Relaxed structures: In0.25Al0.1875Ga0.5625As/In0.1875Al0.375Ga0.4375As0.75Sb0.25 on GaAs(001)

Each layer is strained to the substrate's lattice, and an alloy is one quasirandom cell.

A superlattice of the two layers (Al15As43Ga22In11Sb5), relaxed in r2SCAN:
96
Lattice="7.9917 0 0 0 7.9917 0 0 0 35.7431" pbc="T T T"
Ga 7.978 4.017 0.599
In 7.972 7.987 0.639
In 4.024 7.882 0.738
Ga 4.009 4.1 0.751
As 6.046 4.02 2.148
As 1.949 4.106 2.067
As 1.971 7.878 2.274
As 6.029 7.99 2.368
In 1.972 2.053 3.659
Al 6.022 2.06 3.664
Ga 1.937 5.934 3.693
Al 6.035 5.948 3.683
As 3.989 5.881 5.036
As 4.092 2.106 5.125
As 7.899 2.005 5.229
As 7.98 5.975 5.184
Ga 4.003 4.015 6.6
Ga 7.979 4 6.623
In 4.005 7.967 6.595
Ga 7.978 7.978 6.635
As 1.998 3.994 8.017
As 5.987 3.999 8.032
As 1.911 0.001 8.141
As 6.078 7.983 8.161
Ga 1.977 2.044 9.506
Al 6.009 2.041 9.502
Ga 1.975 5.947 9.499
Ga 6.009 5.943 9.492
As 3.998 2.078 10.894
As 7.983 2.105 10.947
As 4.005 5.917 10.874
As 7.974 5.888 10.927
Ga 4.009 4.009 12.384
In 4.019 7.982 12.44
Ga 7.972 4.01 12.469
In 7.962 7.981 12.457
As 2.03 4.075 13.816
As 5.952 3.992 13.906
As 2.003 7.898 14.029
As 5.982 0.014 14.134
In 2.029 2.054 15.443
Ga 2.038 5.927 15.414
Al 5.957 5.941 15.419
Al 5.961 2.059 15.452
As 0.004 5.875 16.763
As 7.899 2.112 16.907
As 3.995 5.975 16.917
As 4.087 1.996 17.021
In -0.001 7.939 18.333
Ga 4.002 4.009 18.39
Ga 7.987 4.047 18.354
Al 4.001 7.962 18.402
As 1.982 4.006 19.795
As 6.011 4.037 19.789
As 2.069 7.966 19.914
As 5.923 7.952 19.901
Al 1.908 2.029 21.246
Al 6.072 2.032 21.185
Ga 2.013 5.941 21.321
Al 5.978 5.955 21.294
As 7.957 2.094 22.723
As 7.968 5.907 22.696
Sb 4.019 2.087 22.757
As 4.024 5.9 22.751
Ga 7.929 4.031 24.254
In 7.929 7.975 24.256
Al 4.113 4.099 24.364
In 4.075 7.905 24.397
As 6.035 4.037 25.847
Sb 1.993 4.042 25.863
Sb 1.955 7.965 26.091
As 6.05 7.964 26.059
Al 6.07 2.055 27.321
Ga 6.003 5.946 27.439
Ga 1.909 2.079 27.529
Ga 2.002 5.929 27.638
As 7.926 2.116 28.909
As 7.947 5.892 28.918
Sb 4.035 1.999 28.981
As 4.044 5.975 29
Ga 7.961 4.018 30.434
In 7.967 7.987 30.427
Ga 4.014 4.066 30.52
Al 4.01 7.889 30.544
As 1.965 4.02 31.877
As 6.02 4.017 31.917
As 2.053 7.95 32.01
As 5.927 7.963 32.045
Al 1.918 2.032 33.317
Al 6.062 2.036 33.344
Ga 1.992 5.935 33.428
Al 5.996 5.944 33.415
As 0.001 2.085 34.822
As 4.013 5.884 34.84
As 7.974 5.915 34.824
Sb 3.983 2.094 34.889
